Relaxed structures from a DFT study of N on O's site next to a vacancy of In in In2O3 (Ia-3)

They can include metastable forms and reference structures, such as a clean host or a free molecule. Learned potentials proposed many of the starting structures, and made any amorphous part.

A periodic cell (In63NO95, net moment 2 μB), relaxed in DD-r2SCAN (23.2% exact exchange):
159
Lattice="-10.079 0 10.079 -10.079 0 -10.079 0 -10.079 -10.079" pbc="T T T"
O -8.873 -8.986 -16.712
O -11.638 -8.89 -16.242
In -10.08 -7.559 -15.481
In -7.558 -9.736 -15.106
O -13.558 -8.89 -14.006
O -8.976 -8.512 -13.971
O -11.183 -6.606 -13.971
O -6.206 -8.967 -13.587
In -12.539 -7.575 -12.563
In -7.619 -7.543 -12.564
In -9.736 -10.009 -12.525
In -10.422 -5.108 -12.526
O -11.389 -9.105 -11.65
O -8.769 -6.012 -11.653
O -8.331 -9.015 -11.322
O -14.071 -8.54 -11.275
O -3.933 -8.53 -11.278
O -6.088 -6.577 -11.275
O -11.826 -6.101 -11.322
O -11.187 -3.437 -11.252
In -12.623 -9.767 -10.172
In -7.537 -5.35 -10.174
In -2.519 -9.739 -10.084
In -12.619 -4.691 -10.103
In -5.066 -7.582 -9.756
In -15.095 -7.536 -9.756
In -10.092 -2.53 -9.737
O -16.606 -8.9 -8.981
O -3.555 -6.218 -8.981
O -11.634 -1.178 -8.963
O -6.606 -8.89 -8.928
O -1.117 -8.517 -8.891
O -13.556 -6.225 -8.931
O -8.577 -4.01 -8.928
O -14.021 -3.481 -8.891
N -10.511 -7.944 -8.796
O -9.59 -7.118 -8.767
O -13.778 -8.962 -8.541
O -3.862 -8.971 -8.533
O -6.384 -6.156 -8.541
O -16.298 -6.146 -8.533
O -11.3 -3.915 -8.501
O -8.885 -1.163 -8.525
In -15.431 -10.071 -7.567
In -17.623 -7.561 -7.565
In -2.537 -7.557 -7.565
In -14.791 -5.019 -7.555
In -4.727 -5.046 -7.567
In -12.617 -2.499 -7.554
In -7.55 -2.532 -7.558
In -10.418 -0.006 -7.56
In -7.499 -7.616 -7.48
In -12.651 -7.501 -7.489
In -9.829 -4.944 -7.454
O -1.208 -6.132 -6.633
O -16.314 -3.94 -6.58
O -6.241 -3.95 -6.611
O -13.924 -1.099 -6.58
O -8.856 -8.987 -6.541
O -11.297 -6.126 -6.539
O -16.2 -8.525 -6.254
O -3.959 -6.592 -6.253
O -11.607 -8.895 -6.239
O -6.11 -8.549 -6.192
O -14.042 -6.572 -6.196
O -18.6 -6.229 -6.162
O -8.55 -6.219 -6.247
O -3.495 -3.846 -6.153
O -8.966 -3.454 -6.199
O -11.179 -1.561 -6.226
O -6.584 -1.192 -6.153
O -13.568 -3.841 -6.136
In -10.079 -7.558 -5.361
In -15.119 -2.52 -5.364
In -5.039 -2.519 -5.378
In -7.53 -9.763 -4.99
In -12.628 -5.355 -4.991
In -2.521 -5.381 -5.027
In -17.661 -4.709 -5.019
In -7.563 -4.699 -5.037
In -12.577 -0.33 -5.019
In -15.141 -7.561 -4.677
In -5.015 -7.556 -4.674
In -10.067 -2.479 -4.661
O -13.526 -8.875 -3.958
O -6.633 -6.242 -3.96
O -16.678 -6.227 -3.929
O -1.569 -3.856 -3.918
O -11.628 -3.847 -3.921
O -6.151 -3.491 -3.867
O -3.928 -1.547 -3.867
O -8.51 -1.182 -3.917
O -8.978 -8.519 -3.839
O -11.18 -6.598 -3.839
O -16.23 -3.482 -3.844
O -14.008 -1.557 -3.844
O -6.234 -8.966 -3.467
O -13.924 -6.151 -3.468
O -3.873 -6.15 -3.507
O -18.989 -3.931 -3.478
O -8.892 -3.947 -3.487
O -11.249 -1.107 -3.477
In -12.597 -7.561 -2.509
In -7.562 -7.556 -2.509
In -15.455 -5.037 -2.531
In -10.42 -5.032 -2.503
In -5.377 -5.037 -2.532
In -17.651 -2.526 -2.521
In -12.587 -2.512 -2.52
In -7.563 -2.515 -2.519
In -2.517 -2.522 -2.52
In -14.782 -0.001 -2.53
In -4.703 -0.001 -2.532
O -11.259 -8.967 -1.553
O -8.899 -6.151 -1.552
O -13.924 -3.941 -1.566
O -3.886 -3.891 -1.573
O -16.314 -1.098 -1.566
O -6.194 -1.146 -1.573
O -6.147 -6.587 -1.199
O -11.196 -3.478 -1.172
O -19.042 -1.561 -1.172
O -8.972 -1.601 -1.173
O -8.516 -8.893 -1.087
O -11.643 -6.225 -1.087
O -6.612 -3.861 -1.114
O -16.654 -3.805 -1.099
O -13.583 -1.233 -1.1
O -3.468 -1.177 -1.114
In -5.04 -2.519 -0.356
In -10.08 -7.559 -0.332
In -15.119 -2.519 -0.349
In -7.561 -5.379 -0.005
In -12.617 -4.694 -0.001
In -17.621 -0.345 -0.001
In -7.542 -0.348 -0.022
In -10.067 -2.509 0.342
O -8.525 -3.861 1.116
O -11.584 -1.033 1.149
O -8.964 -6.602 1.188
O -14.016 -3.472 1.194
O -16.222 -1.566 1.194
O -6.139 -1.557 1.188
O -11.274 -3.877 1.554
O -8.86 -1.124 1.579
In -9.741 -5.033 2.519
In -12.607 -2.505 2.521
In -7.543 -2.54 2.525
In -5.368 -0.021 2.524
In -10.332 -0.085 2.617
O -13.917 -1.089 3.468
O -8.98 -3.479 3.853
O -11.189 -1.579 3.876
O -6.591 -1.198 3.944
In -12.595 -0.338 5.042
In -10.092 -2.558 5.416
O -8.531 -1.191 6.159
O -11.266 -1.092 6.592
In -9.738 -0.006 7.575

A periodic cell (In63NO95, charge +4), relaxed in r2SCAN:
159
Lattice="-10.1569 0 10.1569 -10.1569 0 -10.1569 0 -10.1569 -10.1569" pbc="T T T"
In -10.492 -10.148 -17.778
O -8.946 -9.033 -16.807
O -11.725 -8.947 -16.357
In -10.163 -7.622 -15.583
In -7.622 -9.825 -15.237
O -13.668 -8.96 -14.101
O -9.059 -8.593 -14.03
O -11.281 -6.679 -14.017
O -6.272 -9.061 -13.674
In -7.589 -7.596 -12.757
In -9.819 -10.144 -12.684
In -12.719 -7.591 -12.698
In -10.518 -5.041 -12.726
O -8.928 -6.138 -11.788
O -11.335 -9.019 -11.514
O -14.165 -8.568 -11.383
O -3.964 -8.605 -11.373
O -6.203 -6.643 -11.368
O -11.282 -3.511 -11.362
O -8.57 -8.928 -11.322
O -11.723 -6.287 -11.258
In -10.07 -7.516 -10.633
In -12.835 -9.776 -10.242
In -2.54 -9.821 -10.167
In -7.62 -5.377 -10.199
In -12.703 -4.721 -10.153
In -5.044 -7.589 -9.858
In -15.231 -7.575 -9.817
In -10.172 -2.524 -9.824
O -16.732 -8.958 -9.055
O -6.675 -8.917 -9.042
O -1.126 -8.582 -8.964
O -9.105 -6.688 -8.982
O -13.611 -6.318 -9.003
O -3.519 -6.262 -9.025
O -8.621 -3.907 -9.04
O -14.163 -3.492 -8.951
O -11.733 -1.185 -9.029
O -13.874 -9.059 -8.588
O -10.565 -9.066 -8.607
O -3.923 -9.038 -8.602
O -16.415 -6.182 -8.592
O -6.272 -6.138 -8.649
O -11.387 -3.94 -8.599
O -8.957 -1.116 -8.592
In -7.547 -7.487 -7.693
In -5.448 -10.146 -7.622
In -17.754 -7.617 -7.608
In -2.549 -7.632 -7.623
In -14.869 -5.07 -7.618
In -9.872 -5.065 -7.637
In -4.748 -5.081 -7.604
In -7.642 -2.554 -7.62
In -12.703 -2.509 -7.616
In -12.788 -7.612 -7.437
O -1.231 -6.168 -6.651
O -6.316 -3.99 -6.656
O -11.408 -6.146 -6.643
O -16.389 -4.007 -6.598
O -14.074 -1.094 -6.635
O -16.321 -8.606 -6.295
O -6.412 -8.619 -6.28
O -4.02 -6.714 -6.294
O -9.068 -3.567 -6.264
O -11.275 -1.553 -6.253
O -11.676 -8.868 -6.177
O -14.177 -6.598 -6.229
O -8.649 -6.404 -6.246
O -18.752 -6.277 -6.186
O -13.652 -3.852 -6.198
O -6.676 -1.217 -6.187
O -3.585 -3.954 -6.137
In -10.264 -7.557 -5.374
In -15.203 -2.555 -5.394
In -5.109 -2.535 -5.412
In -2.563 -5.463 -5.057
In -7.644 -4.756 -5.091
In -17.779 -4.747 -5.05
In -12.687 -0.322 -5.078
In -12.738 -5.371 -5.038
In -7.51 -9.918 -4.936
In -15.235 -7.639 -4.717
In -5.109 -7.619 -4.741
In -10.161 -2.532 -4.729
O -9.021 -8.646 -4.063
O -13.632 -8.962 -4.005
O -16.783 -6.274 -3.978
O -6.686 -6.29 -3.992
O -11.729 -3.852 -3.961
O -1.588 -3.909 -3.971
O -16.347 -3.5 -3.871
O -6.209 -3.532 -3.888
O -14.113 -1.556 -3.864
O -3.935 -1.576 -3.926
O -8.601 -1.198 -3.904
O -11.297 -6.61 -3.848
O -6.252 -9.026 -3.49
O -14.035 -6.193 -3.486
O -3.912 -6.212 -3.514
O -19.126 -3.951 -3.535
O -8.968 -3.959 -3.498
O -11.365 -1.074 -3.453
In -7.639 -7.604 -2.563
In -10.505 -5.092 -2.552
In -5.431 -5.074 -2.552
In -7.601 -2.555 -2.559
In -12.711 -2.546 -2.558
In -2.543 -2.544 -2.565
In -4.672 -0.016 -2.607
In -12.703 -7.624 -2.532
In -15.569 -5.07 -2.541
In -17.779 -2.555 -2.522
In -14.895 -0.018 -2.547
O -11.345 -9.032 -1.578
O -8.963 -6.198 -1.577
O -3.887 -3.981 -1.566
O -14.04 -3.946 -1.551
O -16.404 -1.119 -1.566
O -6.225 -1.136 -1.634
O -8.58 -8.958 -1.174
O -6.191 -6.646 -1.221
O -11.285 -3.524 -1.243
O -19.186 -1.567 -1.191
O -11.727 -6.268 -1.1
O -16.79 -3.867 -1.115
O -6.671 -3.874 -1.111
O -3.51 -1.211 -1.122
O -8.982 -1.508 -1.041
O -13.616 -1.239 -1.047
In -5.078 -2.552 -0.361
In -10.162 -7.617 -0.34
In -15.24 -2.553 -0.31
In -7.446 -0.238 -0.167
In -7.592 -5.452 -0.015
In -12.72 -4.746 -0.005
In -17.766 -0.337 -0.01
In -10.041 -2.789 0.195
O -11.208 -0.904 0.987
O -8.523 -3.846 1.143
O -9.027 -6.616 1.195
O -14.055 -3.48 1.234
O -16.362 -1.58 1.201
O -6.352 -1.538 1.175
O -11.31 -3.879 1.531
N -10.317 -0.109 1.493
O -9.23 -0.586 1.842
In -15.581 -0.028 2.537
In -9.817 -5.089 2.572
In -7.505 -2.658 2.592
In -12.696 -2.665 2.7
O -14.047 -1.139 3.459
O -9.006 -3.498 3.85
O -11.352 -1.685 3.893
O -6.668 -1.213 3.94
In -12.619 -0.338 4.994
In -10.178 -2.546 5.391
O -8.582 -1.228 6.216
O -11.343 -1.122 6.635
In -9.833 -0.023 7.614

A periodic cell (In63NO95, charge +2), relaxed in r2SCAN:
159
Lattice="-10.1569 0 10.1569 -10.1569 0 -10.1569 0 -10.1569 -10.1569" pbc="T T T"
O -8.941 -9.05 -16.831
O -11.721 -8.947 -16.337
In -10.146 -7.616 -15.588
In -7.617 -9.807 -15.223
O -13.725 -9.004 -14.191
O -9.057 -8.56 -14.068
O -11.28 -6.64 -13.926
O -6.263 -9.035 -13.683
In -12.7 -7.783 -12.82
In -10.351 -5.079 -12.776
In -7.671 -7.61 -12.655
In -9.813 -10.075 -12.617
O -11.459 -9.039 -11.729
O -8.903 -6.078 -11.737
O -8.448 -9.048 -11.372
O -14.158 -8.583 -11.41
O -3.968 -8.614 -11.366
O -6.17 -6.628 -11.354
O -11.267 -3.778 -11.313
In -12.721 -9.829 -10.256
In -2.54 -9.821 -10.164
In -7.615 -5.39 -10.237
In -12.757 -4.633 -10.062
In -15.238 -7.618 -9.86
In -5.098 -7.635 -9.83
In -10.156 -2.582 -9.812
N -10.441 -7.254 -9.469
O -16.762 -8.97 -9.058
O -13.561 -6.303 -9.137
O -11.716 -1.213 -9.058
O -6.649 -8.955 -9.008
O -10.932 -8.32 -9.003
O -9.296 -6.98 -9.04
O -3.562 -6.273 -9.026
O -8.645 -4.016 -8.982
O -1.127 -8.587 -8.948
O -14.157 -3.482 -8.927
O -13.942 -9.017 -8.635
O -3.883 -9.044 -8.593
O -16.382 -6.204 -8.611
O -6.407 -6.194 -8.605
O -8.959 -1.171 -8.596
O -11.386 -3.918 -8.535
In -15.568 -10.151 -7.628
In -17.758 -7.621 -7.626
In -2.556 -7.622 -7.602
In -14.916 -5.051 -7.609
In -4.765 -5.079 -7.625
In -12.711 -2.486 -7.587
In -7.6 -2.54 -7.612
In -10.487 0.001 -7.623
In -7.543 -7.666 -7.545
In -12.807 -7.595 -7.534
In -9.888 -4.928 -7.458
O -11.382 -6.204 -6.667
O -16.435 -3.955 -6.65
O -6.286 -3.972 -6.652
O -8.939 -9.036 -6.618
O -1.204 -6.184 -6.601
O -14.037 -1.104 -6.633
O -11.712 -8.97 -6.312
O -16.327 -8.583 -6.301
O -14.169 -6.606 -6.275
O -3.984 -6.629 -6.264
O -8.617 -6.252 -6.296
O -11.252 -1.561 -6.267
O -6.166 -8.616 -6.248
O -18.74 -6.273 -6.208
O -13.665 -3.873 -6.195
O -3.516 -3.867 -6.191
O -9.02 -3.446 -6.219
O -6.637 -1.194 -6.195
In -10.164 -7.617 -5.423
In -15.238 -2.531 -5.414
In -5.083 -2.533 -5.422
In -2.559 -5.405 -5.061
In -17.753 -4.74 -5.098
In -7.611 -4.725 -5.065
In -12.671 -0.361 -5.076
In -7.602 -9.829 -5.048
In -12.716 -5.393 -5.045
In -15.268 -7.617 -4.713
In -5.095 -7.61 -4.727
In -10.14 -2.48 -4.669
O -13.637 -8.951 -3.997
O -16.819 -6.273 -3.951
O -6.666 -6.285 -3.984
O -11.713 -3.865 -3.96
O -9.061 -8.581 -3.883
O -11.28 -6.638 -3.901
O -1.534 -3.897 -3.95
O -16.337 -3.506 -3.883
O -6.178 -3.522 -3.878
O -14.112 -1.582 -3.877
O -3.947 -1.582 -3.891
O -8.578 -1.172 -3.931
O -19.073 -3.913 -3.57
O -6.297 -9.034 -3.495
O -14.04 -6.202 -3.515
O -3.856 -6.233 -3.464
O -8.952 -3.971 -3.5
O -11.348 -1.084 -3.472
In -2.538 -2.581 -2.555
In -17.76 -2.524 -2.555
In -14.934 -0.035 -2.567
In -4.732 -0.008 -2.562
In -12.699 -7.62 -2.539
In -7.644 -7.624 -2.533
In -15.579 -5.077 -2.549
In -10.504 -5.072 -2.528
In -5.431 -5.092 -2.536
In -12.693 -2.541 -2.534
In -7.617 -2.53 -2.535
O -11.36 -9.037 -1.569
O -8.975 -6.206 -1.566
O -14.042 -3.971 -1.57
O -3.859 -4.003 -1.552
O -16.462 -1.106 -1.565
O -6.236 -1.147 -1.589
O -6.216 -6.651 -1.214
O -11.29 -3.508 -1.182
O -19.244 -1.626 -1.203
O -9.042 -1.6 -1.186
O -8.601 -8.984 -1.104
O -11.74 -6.277 -1.11
O -6.635 -3.892 -1.118
O -16.803 -3.84 -1.117
O -13.703 -1.218 -1.121
O -3.467 -1.241 -1.128
In -5.092 -2.529 -0.361
In -10.166 -7.62 -0.333
In -15.243 -2.547 -0.345
In -7.625 -5.421 -0.007
In -12.713 -4.738 0.002
In -17.786 -0.356 0.005
In -7.603 -0.335 -0.028
In -10.146 -2.535 0.337
O -8.589 -3.893 1.114
O -11.686 -1.043 1.139
O -9.03 -6.652 1.201
O -14.125 -3.502 1.203
O -16.354 -1.577 1.198
O -6.191 -1.562 1.185
O -11.362 -3.918 1.575
O -8.934 -1.132 1.576
In -9.819 -5.07 2.541
In -12.713 -2.519 2.526
In -7.604 -2.549 2.525
In -5.414 -0.018 2.533
In -10.409 -0.093 2.624
O -14.03 -1.093 3.491
O -9.04 -3.499 3.863
O -11.286 -1.583 3.899
O -6.648 -1.201 3.963
In -12.698 -0.348 5.076
In -10.138 -2.532 5.412
O -8.595 -1.179 6.208
O -11.355 -1.143 6.657
In -9.829 -0.005 7.629

A periodic cell (In63NO95, net moment 2 μB), relaxed in r2SCAN:
159
Lattice="-10.1569 0 10.1569 -10.1569 0 -10.1569 0 -10.1569 -10.1569" pbc="T T T"
O -8.943 -9.054 -16.84
O -11.729 -8.959 -16.368
In -10.157 -7.617 -15.599
In -7.616 -9.811 -15.222
O -13.66 -8.958 -14.112
O -9.044 -8.576 -14.077
O -11.268 -6.655 -14.077
O -6.256 -9.033 -13.688
In -12.634 -7.63 -12.658
In -7.677 -7.602 -12.658
In -9.811 -10.088 -12.622
In -10.499 -5.145 -12.621
O -11.473 -9.17 -11.744
O -8.84 -6.065 -11.736
O -8.407 -9.078 -11.4
O -14.174 -8.601 -11.361
O -3.961 -8.594 -11.362
O -6.135 -6.629 -11.362
O -11.904 -6.154 -11.401
O -11.275 -3.464 -11.339
In -12.714 -9.836 -10.25
In -7.59 -5.389 -10.254
In -2.538 -9.813 -10.162
In -12.717 -4.728 -10.184
In -15.211 -7.596 -9.829
In -5.103 -7.639 -9.83
In -10.171 -2.548 -9.814
O -16.739 -8.97 -9.048
O -6.66 -8.959 -8.998
O -1.127 -8.581 -8.961
O -13.66 -6.271 -9.001
O -3.579 -6.264 -9.048
O -8.643 -4.045 -8.997
O -14.127 -3.507 -8.962
O -11.725 -1.186 -9.032
N -10.65 -8.059 -8.855
O -9.724 -7.227 -8.859
O -13.892 -9.032 -8.606
O -3.894 -9.039 -8.597
O -16.423 -6.196 -8.597
O -6.428 -6.205 -8.607
O -11.387 -3.943 -8.569
O -8.955 -1.174 -8.59
In -15.551 -10.149 -7.625
In -17.76 -7.62 -7.623
In -12.741 -7.562 -7.554
In -2.555 -7.615 -7.622
In -14.903 -5.06 -7.613
In -4.759 -5.083 -7.625
In -7.606 -2.552 -7.618
In -12.715 -2.518 -7.614
In -10.499 -0.007 -7.618
In -7.553 -7.676 -7.537
In -9.907 -4.977 -7.511
O -1.214 -6.182 -6.683
O -6.286 -3.978 -6.663
O -8.923 -9.052 -6.591
O -11.381 -6.172 -6.589
O -16.438 -3.969 -6.633
O -14.032 -1.109 -6.632
O -11.7 -8.963 -6.273
O -16.328 -8.59 -6.299
O -3.986 -6.642 -6.298
O -8.615 -6.266 -6.307
O -11.267 -1.575 -6.273
O -6.155 -8.614 -6.238
O -14.145 -6.627 -6.244
O -18.742 -6.276 -6.211
O -13.671 -3.873 -6.186
O -3.518 -3.876 -6.202
O -9.032 -3.479 -6.246
O -6.636 -1.2 -6.202
In -10.156 -7.617 -5.401
In -15.235 -2.539 -5.408
In -5.077 -2.537 -5.421
In -2.539 -5.421 -5.065
In -17.796 -4.744 -5.058
In -7.62 -4.735 -5.078
In -12.675 -0.333 -5.058
In -7.587 -9.837 -5.028
In -12.725 -5.398 -5.031
In -15.257 -7.62 -4.714
In -5.052 -7.614 -4.709
In -10.145 -2.498 -4.697
O -13.633 -8.946 -3.983
O -16.807 -6.274 -3.957
O -6.685 -6.289 -3.991
O -11.719 -3.878 -3.95
O -9.043 -8.583 -3.869
O -11.267 -6.649 -3.868
O -1.58 -3.886 -3.946
O -16.356 -3.507 -3.876
O -6.2 -3.516 -3.899
O -14.114 -1.57 -3.876
O -3.956 -1.561 -3.897
O -8.576 -1.189 -3.945
O -6.279 -9.032 -3.492
O -14.033 -6.2 -3.495
O -3.902 -6.198 -3.53
O -19.136 -3.96 -3.502
O -8.961 -3.976 -3.514
O -11.334 -1.116 -3.503
In -15.574 -5.075 -2.552
In -5.42 -5.076 -2.552
In -4.738 0 -2.551
In -12.694 -7.619 -2.528
In -7.62 -7.614 -2.527
In -10.501 -5.071 -2.523
In -17.785 -2.543 -2.541
In -12.684 -2.531 -2.54
In -7.621 -2.536 -2.54
In -2.536 -2.541 -2.54
In -14.893 0.001 -2.549
O -11.345 -9.035 -1.566
O -8.969 -6.199 -1.565
O -14.031 -3.969 -1.579
O -3.916 -3.921 -1.588
O -6.242 -1.155 -1.587
O -16.437 -1.106 -1.579
O -6.196 -6.639 -1.207
O -11.283 -3.504 -1.181
O -19.187 -1.574 -1.18
O -9.04 -1.614 -1.182
O -8.581 -8.962 -1.097
O -11.734 -6.272 -1.097
O -6.663 -3.892 -1.125
O -16.781 -3.833 -1.111
O -13.685 -1.237 -1.111
O -3.494 -1.185 -1.124
In -15.232 -2.536 -0.354
In -5.079 -2.538 -0.36
In -10.157 -7.617 -0.335
In -7.619 -5.42 -0.004
In -12.713 -4.729 -0.001
In -17.757 -0.348 -0.002
In -7.601 -0.35 -0.024
In -10.145 -2.528 0.346
O -8.589 -3.891 1.126
O -9.031 -6.653 1.196
O -14.122 -3.496 1.201
O -16.349 -1.58 1.201
O -6.189 -1.569 1.195
O -11.68 -1.045 1.155
O -11.359 -3.907 1.568
O -8.931 -1.132 1.591
In -9.815 -5.072 2.539
In -7.603 -2.558 2.545
In -12.703 -2.521 2.54
In -5.41 -0.021 2.543
In -10.417 -0.072 2.628
O -14.026 -1.099 3.497
O -9.047 -3.505 3.885
O -11.274 -1.587 3.904
O -6.643 -1.205 3.972
In -12.691 -0.34 5.083
In -10.169 -2.575 5.455
O -8.595 -1.198 6.208
O -11.351 -1.103 6.645
In -9.812 -0.005 7.633
